Relaxed structures from a DFT study of these cases:
- HfCl4 adsorbed on a full inhibitor layer of butanethiol (bound by BuSH + OH* → C4H9S* + H2O; 3.0 per nm²) on hydroxylated monoclinic ZrO2(-111), with 4.5 bridging OH per nm²
- the reaction O-H* + HfCl4 → O-HfCl3* + HCl at a full inhibitor layer of butanethiol (bound by BuSH + OH* → C4H9S* + H2O; 3.0 per nm²) on hydroxylated monoclinic ZrO2(-111), with 4.5 bridging OH per nm²
- the reaction [C4H9S]* + HfCl4 → Cl* + [C4H9S]HfCl3 at a full inhibitor layer of butanethiol (bound by BuSH + OH* → C4H9S* + H2O; 3.0 per nm²) on hydroxylated monoclinic ZrO2(-111), with 4.5 bridging OH per nm²
- HfCl4 adsorbed on a full inhibitor layer of butanethiol (bound by BuSH + OH* → C4H9S* + H2O; 3.0 per nm²), less one molecule per cell, on hydroxylated monoclinic ZrO2(-111), with 4.5 bridging OH per nm²
- the reaction O-H* + HfCl4 → O-HfCl3* + HCl at a full inhibitor layer of butanethiol (bound by BuSH + OH* → C4H9S* + H2O; 3.0 per nm²), less one molecule per cell, on hydroxylated monoclinic ZrO2(-111), with 4.5 bridging OH per nm²
- the reaction [C4H9S]* + HfCl4 → Cl* + [C4H9S]HfCl3 at a full inhibitor layer of butanethiol (bound by BuSH + OH* → C4H9S* + H2O; 3.0 per nm²), less one molecule per cell, on hydroxylated monoclinic ZrO2(-111), with 4.5 bridging OH per nm²

They can include metastable forms and reference structures, such as a clean host or a free molecule. Learned potentials proposed many of the starting structures, and made any amorphous part.

A slab (C12Cl4H36HfO75S3Zr36), relaxed in r2SCAN+rVV10 with the first 45 atoms held:
167
Lattice="11.9703 0 0 -4.9808 11.1149 0 0 0 30" pbc="T T F"
H 0.136 2.003 6.001
H 6.455 5.707 6.001
H 0.808 9.414 6
H 7.439 2.711 6.131
H 1.79 6.416 6.131
H -3.862 10.115 6.135
O -0.314 2.757 6.399
O 6.005 6.461 6.4
O 0.357 10.167 6.4
O 7.946 3.331 6.665
O 2.297 7.037 6.664
O -3.355 10.739 6.665
O 10.665 0.424 7.316
O 5.014 4.129 7.315
O -0.636 7.834 7.316
O 4.149 0.677 7.63
O 8.146 0.699 7.563
Zr 9.684 2.355 7.648
O -1.501 4.382 7.631
O 2.496 4.404 7.561
Zr 4.033 6.059 7.648
O -3.155 8.109 7.562
O 4.819 8.087 7.63
Zr -1.617 9.764 7.648
Zr 3.741 2.632 8.046
Zr -1.91 6.337 8.046
Zr 4.411 10.042 8.046
Zr 6.226 0.108 8.101
Zr 0.575 3.813 8.1
Zr 6.894 7.518 8.101
O 1.751 2.014 8.175
O 8.07 5.719 8.178
O 2.42 9.424 8.178
Zr 0.501 0.4 8.405
Zr 6.821 4.106 8.405
Zr 1.17 7.811 8.405
O 5.89 2.14 8.743
O 0.24 5.845 8.743
O 6.559 9.55 8.743
O -0.659 2.231 9.026
O 5.661 5.936 9.027
O 0.01 9.641 9.027
O 8.57 3.07 9.241
O 2.919 6.775 9.241
O -2.731 10.48 9.241
O 3.802 3.018 9.996
O -1.845 6.732 9.967
O 4.462 10.417 9.985
O 6.683 0.186 10.328
O 1.042 3.893 10.314
O 7.334 7.6 10.303
O 0.251 0.328 10.541
O 6.556 4.016 10.541
O 0.92 7.722 10.546
Zr -0.085 5.727 10.834
Zr 6.219 9.45 10.843
Zr 5.546 2.038 10.876
O 4.245 0.464 11.021
O -1.406 4.167 11.001
O 4.914 7.874 11.06
Zr -0.272 2.341 11.163
Zr 8.622 3.551 11.249
Zr 6.042 6.034 11.16
Zr 0.401 9.739 11.184
Zr 2.969 7.252 11.279
Zr -2.676 10.974 11.259
O 9.74 1.729 11.411
O 4.095 5.437 11.43
O -1.551 9.141 11.431
Zr -2.881 7.574 11.537
Zr 8.422 0.158 11.582
Zr 2.802 3.852 11.603
O 1.803 1.885 11.9
O 8.096 5.577 11.85
O 2.475 9.256 11.911
O 7.304 2.001 12.108
O 1.653 5.684 12.098
O -3.999 9.414 12.063
O -1.159 6.559 12.387
O 5.214 10.33 12.431
O 4.553 2.903 12.491
O -0.203 2.835 13.166
O 6.071 6.47 13.207
O 0.479 10.288 13.179
O 8.959 3.653 13.419
O -2.329 11.063 13.426
O 3.358 7.302 13.54
O -3.215 7.468 13.628
O 8.081 0.052 13.672
O 2.543 3.84 13.735
Zr 1.501 1.779 14.038
Zr 7.871 5.458 13.998
O 0.872 7.606 13.995
Zr 2.188 9.189 14.065
O 0.265 0.181 14.245
Zr 7.726 2.082 14.297
O 6.55 3.886 14.278
Zr 2.01 5.808 14.298
Zr -1.095 7.015 14.307
Zr -3.528 9.484 14.27
Zr 5.238 10.731 14.374
Zr 4.585 3.273 14.51
O 5.78 1.504 14.725
O 0.135 5.231 14.741
O 6.483 8.927 14.684
O -1.477 8.974 14.717
O 9.774 1.568 14.758
Zr -1.311 3.606 14.765
Zr 5.147 7.4 14.778
Zr -0.638 11.012 14.752
O 3.296 1.753 15.09
O -2.315 5.498 15.059
O 4.008 9.203 15.091
O 3.92 5.356 15.404
O 6.841 6.316 15.61
O 0.378 2.602 15.668
O 1.068 10.039 15.697
H 0.831 3.019 16.421
H 7.064 6.323 16.543
H 11.485 0.127 16.648
H 1.207 9.713 16.593
S -2.611 10.214 16.637
S 8.854 3.053 16.66
H -0.38 7.685 16.709
S 1.922 7.099 16.758
Cl 5.046 3.326 17.231
H 8.716 5.384 17.162
H -0.158 5.955 17.158
C 0.19 6.974 17.33
Cl 5.014 7.47 17.44
H 1.561 1.223 17.466
Hf 3.65 5.342 17.504
C 6.87 10.963 17.647
C 1.364 0.18 17.714
H 9.116 0.204 17.698
H 7.279 4.504 17.749
C 8.368 4.486 17.678
H 6.735 9.882 17.756
Cl 1.699 4.013 18.005
H -0.194 9.489 18.398
H 11.036 1.656 18.48
H 1.734 0.013 18.729
C 9.569 0.085 18.687
C 11.01 0.581 18.685
C 0.028 7.392 18.784
H 1.457 9 18.813
H -1.895 4.43 18.99
H -1.026 7.237 19.045
H 4.542 10.142 18.956
C 8.98 4.438 19.07
C 0.399 8.843 19.058
H 8.952 0.647 19.39
H 8.75 6.559 19.355
H 0.613 6.719 19.419
H 8.698 3.507 19.57
H 11.453 0.436 19.677
Cl 4.171 5.473 19.819
C 8.524 5.634 19.902
H 7.434 5.604 20.004
C 0.153 9.237 20.508
H 0.413 10.281 20.686
H -0.898 9.103 20.774
H -1.707 5.735 21.197
H 0.749 8.622 21.185
C 9.175 5.679 21.277
H 8.836 6.544 21.849
H 8.932 4.784 21.853

A slab (C12H36O75S3Zr36), relaxed in r2SCAN+rVV10 with the first 45 atoms held:
162
Lattice="11.9703 0 0 -4.9808 11.1149 0 0 0 27.5" pbc="T T F"
H 0.136 2.003 6.001
H 6.455 5.707 6.001
H 0.808 9.414 6
H 7.439 2.711 6.131
H 1.79 6.416 6.131
H -3.862 10.115 6.135
O -0.314 2.757 6.399
O 6.005 6.461 6.4
O 0.357 10.167 6.4
O 7.946 3.331 6.665
O 2.297 7.037 6.664
O -3.355 10.739 6.665
O 10.665 0.424 7.316
O 5.014 4.129 7.315
O -0.636 7.834 7.316
O 4.149 0.677 7.63
O 8.146 0.699 7.563
Zr 9.684 2.355 7.648
O -1.501 4.382 7.631
O 2.496 4.404 7.561
Zr 4.033 6.059 7.648
O -3.155 8.109 7.562
O 4.819 8.087 7.63
Zr -1.617 9.764 7.647
Zr 3.741 2.632 8.046
Zr -1.91 6.337 8.046
Zr 4.411 10.042 8.046
Zr 6.226 0.108 8.101
Zr 0.575 3.813 8.1
Zr 6.894 7.518 8.101
O 1.751 2.014 8.175
O 8.07 5.719 8.178
O 2.42 9.424 8.178
Zr 0.501 0.4 8.405
Zr 6.821 4.106 8.405
Zr 1.17 7.811 8.405
O 5.89 2.14 8.743
O 0.24 5.845 8.743
O 6.559 9.55 8.743
O -0.659 2.231 9.026
O 5.661 5.936 9.027
O 0.01 9.641 9.027
O 8.57 3.07 9.241
O 2.919 6.775 9.241
O -2.731 10.48 9.241
O 3.801 3.014 9.99
O -1.858 6.72 9.979
O 4.465 10.415 9.993
O 6.684 0.19 10.323
O 1.028 3.882 10.307
O 7.348 7.6 10.309
O 0.247 0.318 10.544
O 6.563 4.015 10.54
O 0.912 7.731 10.542
Zr -0.091 5.731 10.839
Zr 6.224 9.441 10.847
Zr 5.557 2.033 10.856
O 4.247 0.469 11.033
O -1.403 4.164 11.043
O 4.916 7.873 11.039
Zr 6.047 6.03 11.139
Zr -0.274 2.33 11.172
Zr 0.396 9.746 11.177
Zr 8.623 3.544 11.264
Zr 2.962 7.253 11.271
Zr -2.678 10.969 11.264
O 9.736 1.723 11.411
O 4.1 5.435 11.429
O -1.557 9.148 11.425
Zr 8.426 0.152 11.594
Zr 2.775 3.864 11.58
Zr -2.875 7.57 11.57
O 1.797 1.873 11.896
O 8.105 5.564 11.882
O 2.458 9.268 11.9
O 7.3 1.993 12.11
O 1.648 5.69 12.056
O -3.996 9.412 12.089
O -1.121 6.617 12.41
O 4.558 2.925 12.458
O 5.228 10.316 12.454
O -0.225 2.764 13.189
O 6.118 6.529 13.158
O 0.475 10.266 13.192
O 8.962 3.648 13.446
O 3.308 7.334 13.459
O -2.33 11.081 13.452
O 8.1 0.034 13.693
O 2.47 3.777 13.689
O -3.214 7.452 13.669
Zr 7.864 5.468 14.04
Zr 1.515 1.78 14.052
Zr 2.195 9.175 14.058
Zr 7.736 2.056 14.326
O 6.572 3.903 14.331
Zr 2.067 5.762 14.341
O 0.919 7.578 14.251
Zr -3.53 9.478 14.302
O 0.276 0.178 14.369
Zr 4.571 3.319 14.409
Zr -1.078 6.982 14.353
Zr 5.258 10.677 14.405
O 0.092 5.171 14.63
Zr 5.075 7.277 14.685
O 6.497 8.887 14.741
O -1.466 8.969 14.724
O 5.789 1.524 14.767
O 9.818 1.532 14.787
Zr -1.314 3.587 14.77
Zr -0.625 11.016 14.769
O 4.148 5.336 14.937
O 3.315 1.793 15.127
O -2.348 5.491 15.132
O 4.006 9.12 15.128
O 0.437 2.694 15.745
O 6.739 6.348 15.726
O 1.101 10.045 15.708
H 0.96 3.326 16.257
H 7.263 6.931 16.286
S 8.724 2.905 16.645
H 1.176 9.685 16.597
H 0.159 7.491 16.675
S -2.577 10.188 16.676
S 2.182 6.164 16.856
H 6.522 10.44 16.872
H 1.247 1.138 17.175
H 6.863 4.352 17.158
H -0.155 5.866 17.325
C 0.519 6.725 17.381
H 8.406 5.101 17.539
C 7.837 4.17 17.613
C 1.33 0.17 17.668
H 4.163 10.768 17.721
C 6.939 10.676 17.861
H 10.884 1.428 18.084
H 2.085 8.715 18.32
H 0.444 9.404 18.309
H 7.027 9.71 18.372
H 1.822 0.318 18.633
C 10.95 0.469 18.606
C 4.579 10.97 18.713
C 0.514 7.323 18.784
C 1.12 8.72 18.842
H 7.132 2.804 19.114
C 7.684 3.75 19.066
H -0.52 7.367 19.146
H 8.866 0.529 19.219
H 4.602 10.024 19.261
H 5.981 5.008 19.442
H 8.672 3.553 19.498
H 1.058 6.653 19.457
H 11.344 0.679 19.607
H 7.518 5.752 19.833
C 6.96 4.811 19.89
C 1.312 9.234 20.262
H 1.713 10.248 20.268
H 2.005 8.596 20.815
H 0.363 9.245 20.805
C 6.79 4.402 21.347
H 6.206 3.482 21.428
H 7.758 4.221 21.818
H 6.277 5.174 21.923

A slab (C12H36O75S3Zr36), relaxed in r2SCAN+rVV10 with the first 45 atoms held:
162
Lattice="11.9703 0 0 -4.9808 11.1149 0 0 0 27.5" pbc="T T F"
H 0.136 2.003 6.001
H 6.455 5.707 6.001
H 0.808 9.414 6
H 7.439 2.711 6.131
H 1.79 6.416 6.131
H -3.862 10.115 6.135
O -0.314 2.757 6.399
O 6.005 6.461 6.4
O 0.357 10.167 6.4
O 7.946 3.331 6.665
O 2.297 7.037 6.664
O -3.355 10.739 6.665
O 10.665 0.424 7.316
O 5.014 4.129 7.315
O -0.636 7.834 7.316
O 4.149 0.677 7.63
O 8.146 0.699 7.563
Zr 9.684 2.355 7.648
O -1.501 4.382 7.631
O 2.496 4.404 7.561
Zr 4.033 6.059 7.648
O -3.155 8.109 7.562
O 4.819 8.087 7.63
Zr -1.617 9.764 7.647
Zr 3.741 2.632 8.046
Zr -1.91 6.337 8.046
Zr 4.411 10.042 8.046
Zr 6.226 0.108 8.101
Zr 0.575 3.813 8.1
Zr 6.894 7.518 8.101
O 1.751 2.014 8.175
O 8.07 5.719 8.178
O 2.42 9.424 8.178
Zr 0.501 0.4 8.405
Zr 6.821 4.106 8.405
Zr 1.17 7.811 8.405
O 5.89 2.14 8.743
O 0.24 5.845 8.743
O 6.559 9.55 8.743
O -0.659 2.231 9.026
O 5.661 5.936 9.027
O 0.01 9.641 9.027
O 8.57 3.07 9.241
O 2.919 6.775 9.241
O -2.731 10.48 9.241
O 3.801 3.016 9.99
O -1.859 6.72 9.978
O 4.466 10.417 9.993
O 6.685 0.189 10.323
O 1.028 3.882 10.306
O 7.349 7.601 10.309
O 0.247 0.318 10.545
O 6.563 4.016 10.539
O 0.912 7.731 10.542
Zr -0.091 5.731 10.839
Zr 6.224 9.441 10.847
Zr 5.557 2.033 10.857
O 4.247 0.47 11.032
O -1.404 4.164 11.042
O 4.915 7.872 11.034
Zr 6.047 6.032 11.137
Zr -0.273 2.331 11.172
Zr 0.396 9.746 11.177
Zr 8.623 3.542 11.264
Zr 2.962 7.253 11.271
Zr -2.678 10.971 11.265
O 9.738 1.721 11.415
O 4.102 5.435 11.431
O -1.559 9.149 11.424
Zr 8.425 0.151 11.594
Zr 2.776 3.866 11.579
Zr -2.875 7.572 11.57
O 1.799 1.876 11.894
O 8.104 5.563 11.881
O 2.46 9.268 11.898
O 7.3 1.992 12.108
O 1.647 5.689 12.054
O -3.997 9.412 12.094
O -1.123 6.617 12.408
O 4.56 2.927 12.459
O 5.224 10.305 12.455
O -0.218 2.78 13.185
O 6.119 6.541 13.158
O 0.474 10.26 13.191
O 8.959 3.644 13.448
O -2.321 11.086 13.449
O 3.308 7.331 13.458
O 8.101 0.035 13.695
O 2.475 3.781 13.689
O -3.218 7.454 13.668
Zr 1.519 1.784 14.049
Zr 7.866 5.468 14.034
Zr 2.193 9.174 14.054
O 0.917 7.577 14.245
O 0.275 0.18 14.319
Zr 7.737 2.053 14.333
O 6.575 3.904 14.341
Zr 2.066 5.762 14.343
Zr -3.532 9.484 14.299
Zr 4.574 3.321 14.41
Zr -1.078 6.982 14.351
Zr 5.259 10.679 14.403
O 0.092 5.169 14.63
Zr 5.076 7.275 14.688
O -1.478 8.966 14.727
O 5.786 1.523 14.761
O 9.83 1.537 14.772
Zr -1.311 3.582 14.767
O 6.505 8.901 14.786
Zr -0.625 11.02 14.771
O 4.149 5.344 14.948
O 3.317 1.802 15.13
O -2.347 5.486 15.119
O 4.006 9.115 15.115
O 0.434 2.677 15.742
O 6.751 6.346 15.727
O 1.1 10.04 15.707
H 0.952 3.302 16.267
H 7.278 6.937 16.276
H 0.135 7.499 16.646
H 1.16 9.667 16.592
S 8.702 2.847 16.669
S -2.542 10.235 16.669
H 11.562 0.204 16.799
S 2.151 6.169 16.86
H 6.921 4.444 17.045
H 1.723 1.317 17.337
H -0.201 5.859 17.255
C 0.471 6.716 17.347
H 9.064 5.662 17.48
H 4.628 9.722 17.511
C 1.526 0.314 17.716
C 7.71 4.017 17.667
H 7.05 9.028 17.698
C 0.027 0.056 17.796
C 8.55 5.129 18.285
H 0.398 9.383 18.334
C 6.635 9.804 18.349
H 11.55 0.841 18.418
H 7.242 3.407 18.441
H 2.024 8.663 18.365
H 6.927 6.536 18.488
C 5.129 9.619 18.479
H 1.971 0.237 18.711
C 0.421 7.288 18.76
H 9.332 4.686 18.914
H 4.878 8.629 18.868
C 1.048 8.674 18.866
C 7.724 6.115 19.113
H -0.626 7.341 19.08
H 4.696 10.364 19.152
H 7.114 9.666 19.326
H 0.929 6.596 19.439
H 8.367 6.955 19.396
H 6.369 4.739 20.119
C 1.219 9.145 20.302
H 1.636 10.152 20.346
C 7.104 5.507 20.365
H 1.891 8.48 20.849
H 0.261 9.156 20.828
H 7.869 5.047 20.995
H 6.593 6.266 20.96

A slab (C12Cl3H35HfO75S3Zr36), relaxed in r2SCAN+rVV10 with the first 45 atoms held:
165
Lattice="11.9703 0 0 -4.9808 11.1149 0 0 0 30" pbc="T T F"
H 0.136 2.003 6.001
H 6.455 5.707 6.001
H 0.808 9.414 6
H 7.439 2.711 6.131
H 1.79 6.416 6.131
H -3.862 10.115 6.135
O -0.314 2.757 6.399
O 6.005 6.461 6.4
O 0.357 10.167 6.4
O 7.946 3.331 6.665
O 2.297 7.037 6.664
O -3.355 10.739 6.665
O 10.665 0.424 7.316
O 5.014 4.129 7.315
O -0.636 7.834 7.316
O 4.149 0.677 7.63
O 8.146 0.699 7.563
Zr 9.684 2.355 7.648
O -1.501 4.382 7.631
O 2.496 4.404 7.561
Zr 4.033 6.059 7.648
O -3.155 8.109 7.562
O 4.819 8.087 7.63
Zr -1.617 9.764 7.648
Zr 3.741 2.632 8.046
Zr -1.91 6.337 8.046
Zr 4.411 10.042 8.046
Zr 6.226 0.108 8.101
Zr 0.575 3.813 8.1
Zr 6.894 7.518 8.101
O 1.751 2.014 8.175
O 8.07 5.719 8.178
O 2.42 9.424 8.178
Zr 0.501 0.4 8.405
Zr 6.821 4.106 8.405
Zr 1.17 7.811 8.405
O 5.89 2.14 8.743
O 0.24 5.845 8.743
O 6.559 9.55 8.743
O -0.659 2.231 9.026
O 5.661 5.936 9.027
O 0.01 9.641 9.027
O 8.57 3.07 9.241
O 2.919 6.775 9.241
O -2.731 10.48 9.241
O 3.804 3.014 9.992
O -1.849 6.736 9.969
O 4.456 10.395 9.991
O 6.682 0.191 10.328
O 1.035 3.896 10.309
O 7.333 7.597 10.316
O 0.244 0.32 10.539
O 6.557 4.023 10.539
O 0.914 7.724 10.549
Zr -0.096 5.729 10.834
Zr 6.224 9.454 10.843
Zr 5.548 2.041 10.875
O 4.249 0.468 11.034
O -1.407 4.161 10.996
O 4.927 7.867 11.111
Zr -0.273 2.338 11.162
Zr 8.629 3.522 11.228
Zr 6.03 6.037 11.174
Zr 0.406 9.744 11.189
Zr 2.958 7.265 11.289
Zr -2.676 10.977 11.261
O 9.739 1.717 11.394
O 4.095 5.448 11.445
O -1.548 9.14 11.432
Zr -2.873 7.589 11.545
Zr 8.413 0.152 11.597
Zr 2.791 3.854 11.587
O 8.111 5.56 11.833
O 1.794 1.878 11.874
O 2.471 9.267 11.91
O 7.302 2.01 12.108
O 1.645 5.687 12.083
O -3.994 9.417 12.07
O -1.182 6.542 12.401
O 5.226 10.337 12.432
O 4.574 2.942 12.481
O -0.221 2.828 13.166
O 0.476 10.272 13.187
O 6.14 6.418 13.294
O 8.973 3.638 13.396
O -2.328 11.079 13.42
O 3.308 7.323 13.505
O -3.236 7.453 13.647
O 8.082 0.066 13.675
O 2.459 3.787 13.667
Zr 7.935 5.41 13.9
Zr 1.507 1.795 14.03
O 0.839 7.598 13.972
Zr 2.159 9.18 14.093
O 0.276 0.183 14.272
Zr 7.734 2.085 14.329
Zr 1.991 5.776 14.273
Zr -1.101 7.019 14.324
Zr -3.525 9.498 14.287
O 6.602 3.952 14.412
Zr 5.26 10.747 14.368
Zr 4.573 3.29 14.495
O 5.793 1.518 14.698
Zr 5.072 7.447 14.735
O 6.522 8.899 14.715
O -1.486 8.973 14.707
O 9.799 1.569 14.757
Zr -1.296 3.596 14.795
O 0.115 5.256 14.809
Zr -0.641 11.036 14.757
O 3.304 1.776 15.082
O -2.358 5.484 15.06
O 4.023 9.246 15.06
O 3.895 5.236 15.155
O 0.407 2.637 15.667
O 1.052 10.068 15.699
H 0.902 3.104 16.374
O 5.413 6.79 16.556
S 2.266 7.307 16.571
H 1.262 9.921 16.627
S -2.539 10.27 16.632
S 8.844 3.013 16.657
H 11.624 0.435 16.758
H 7.624 5.1 16.846
H -0.029 7.88 16.851
Cl 5.159 3.349 17.198
Hf 4.068 5.557 17.277
H 1.873 1.367 17.379
H -1.929 5.578 17.402
H 0.304 6.193 17.379
C 0.644 7.225 17.424
C 8.211 4.482 17.535
H 4.538 10.172 17.461
H 6.866 9.186 17.561
C 1.582 0.367 17.7
Cl 1.961 4.212 17.731
C 0.068 0.213 17.75
H 8.077 7.076 18.113
C 9.315 5.313 18.173
C 6.557 9.979 18.249
H 7.513 4.116 18.287
H -0.32 1.009 18.398
H 2.057 9.374 18.447
C 5.042 9.949 18.408
H 0.332 9.794 18.515
H 2.003 0.215 18.698
H 4.699 8.964 18.729
C 8.759 6.586 18.819
H 9.847 4.711 18.917
C 0.753 7.716 18.859
H -2.392 7.294 18.979
C 1.118 9.189 18.987
H 4.706 10.69 19.137
H 7.032 9.75 19.21
H -0.216 7.539 19.341
H 1.484 7.099 19.389
Cl 4.349 6.134 19.564
H 7.2 5.651 20.019
C 8.043 6.333 20.139
C 1.297 9.623 20.435
H 1.542 10.683 20.505
H 7.643 7.259 20.555
H 8.728 5.9 20.872
H 2.103 9.057 20.906
H 0.385 9.45 21.01

A slab (C12H36O75S3Zr36), relaxed in r2SCAN+rVV10 with the first 45 atoms held:
162
Lattice="11.9703 0 0 -4.9808 11.1149 0 0 0 27.5" pbc="T T F"
H 0.136 2.003 6.001
H 6.455 5.707 6.001
H 0.808 9.414 6
H 7.439 2.711 6.131
H 1.79 6.416 6.131
H -3.862 10.115 6.135
O -0.314 2.757 6.399
O 6.005 6.461 6.4
O 0.357 10.167 6.4
O 7.946 3.331 6.665
O 2.297 7.037 6.664
O -3.355 10.739 6.665
O 10.665 0.424 7.316
O 5.014 4.129 7.315
O -0.636 7.834 7.316
O 4.149 0.677 7.63
O 8.146 0.699 7.563
Zr 9.684 2.355 7.648
O -1.501 4.382 7.631
O 2.496 4.404 7.561
Zr 4.033 6.059 7.648
O -3.155 8.109 7.562
O 4.819 8.087 7.63
Zr -1.617 9.764 7.647
Zr 3.741 2.632 8.046
Zr -1.91 6.337 8.046
Zr 4.411 10.042 8.046
Zr 6.226 0.108 8.101
Zr 0.575 3.813 8.1
Zr 6.894 7.518 8.101
O 1.751 2.014 8.175
O 8.07 5.719 8.178
O 2.42 9.424 8.178
Zr 0.501 0.4 8.405
Zr 6.821 4.106 8.405
Zr 1.17 7.811 8.405
O 5.89 2.14 8.743
O 0.24 5.845 8.743
O 6.559 9.55 8.743
O -0.659 2.231 9.026
O 5.661 5.936 9.027
O 0.01 9.641 9.027
O 8.57 3.07 9.241
O 2.919 6.775 9.241
O -2.731 10.48 9.241
O 3.8 3.013 9.991
O -1.859 6.718 9.978
O 4.463 10.414 9.994
O 6.684 0.188 10.323
O 1.029 3.881 10.307
O 7.348 7.6 10.308
O 0.247 0.319 10.544
O 6.563 4.014 10.54
O 0.914 7.732 10.541
Zr -0.09 5.73 10.839
Zr 6.223 9.441 10.848
Zr 5.557 2.032 10.857
O 4.247 0.47 11.036
O 4.916 7.873 11.043
O -1.402 4.165 11.05
Zr 6.049 6.029 11.136
Zr -0.273 2.33 11.173
Zr 0.397 9.747 11.176
Zr 8.623 3.54 11.265
Zr 2.962 7.252 11.272
Zr -2.679 10.97 11.264
O 9.736 1.721 11.411
O 4.101 5.435 11.429
O -1.558 9.15 11.423
Zr 8.426 0.151 11.597
Zr 2.776 3.864 11.581
Zr -2.874 7.572 11.569
O 1.796 1.873 11.899
O 8.109 5.562 11.88
O 2.458 9.267 11.905
O 7.299 1.989 12.108
O 1.647 5.69 12.056
O -3.997 9.413 12.086
O -1.111 6.632 12.405
O 4.559 2.927 12.459
O 5.229 10.319 12.457
O -0.227 2.76 13.191
O 6.119 6.524 13.154
O 0.474 10.26 13.191
O 8.957 3.64 13.448
O 3.303 7.332 13.462
O -2.333 11.079 13.453
O 8.102 0.033 13.701
O 2.472 3.775 13.689
O -3.213 7.451 13.666
Zr 7.865 5.463 14.034
Zr 1.513 1.779 14.056
Zr 2.193 9.176 14.062
Zr 7.734 2.053 14.338
O 6.571 3.902 14.339
Zr 2.067 5.755 14.348
O 0.927 7.577 14.302
Zr -3.53 9.476 14.301
O 0.276 0.176 14.381
Zr 4.57 3.315 14.412
Zr -1.076 6.978 14.351
Zr 5.257 10.677 14.41
O 0.086 5.163 14.599
Zr 5.078 7.274 14.678
O 6.495 8.884 14.732
O -1.465 8.967 14.724
O 5.783 1.517 14.756
O 9.823 1.536 14.797
Zr -1.314 3.582 14.77
Zr -0.627 11.012 14.768
O 4.15 5.339 14.942
O 3.313 1.79 15.129
O -2.345 5.487 15.118
O 4.006 9.113 15.131
O 0.438 2.704 15.748
O 6.753 6.354 15.723
O 1.097 10.052 15.72
H 0.969 3.342 16.249
H 7.28 6.955 16.262
H 1.087 9.585 16.563
S 8.672 2.873 16.664
H 0.078 7.3 16.696
S -2.595 10.172 16.677
S 2.133 6.028 16.883
H 6.505 10.358 16.859
H 6.872 4.449 17.024
H 1.191 1.102 17.172
H -0.201 5.679 17.368
C 0.46 6.549 17.409
H 8.973 5.727 17.49
C 1.289 0.136 17.664
C 7.662 4.035 17.652
H 4.131 10.65 17.686
C 6.907 10.616 17.849
H 10.816 1.351 18.043
C 8.475 5.156 18.281
H 1.966 8.608 18.288
H 0.301 9.236 18.274
H 7.193 3.427 18.43
H 7.009 9.656 18.371
H 6.786 6.47 18.517
H 1.772 0.292 18.632
C 10.896 0.398 18.577
C 4.535 10.876 18.679
C 0.451 7.172 18.801
C 1.006 8.592 18.819
H 9.273 4.728 18.9
H -3.107 7.85 18.935
C 7.61 6.085 19.13
H 8.805 0.428 19.169
H -0.578 7.186 19.175
H 4.57 9.938 19.241
H 1.03 6.535 19.478
H 11.278 0.627 19.578
C 8.402 7.244 19.721
H 7.139 5.508 19.933
C 1.19 9.145 20.224
H 1.55 10.175 20.203
H 7.767 7.902 20.318
H -2.768 6.878 20.37
H 1.915 8.549 20.782
H 0.248 9.129 20.777
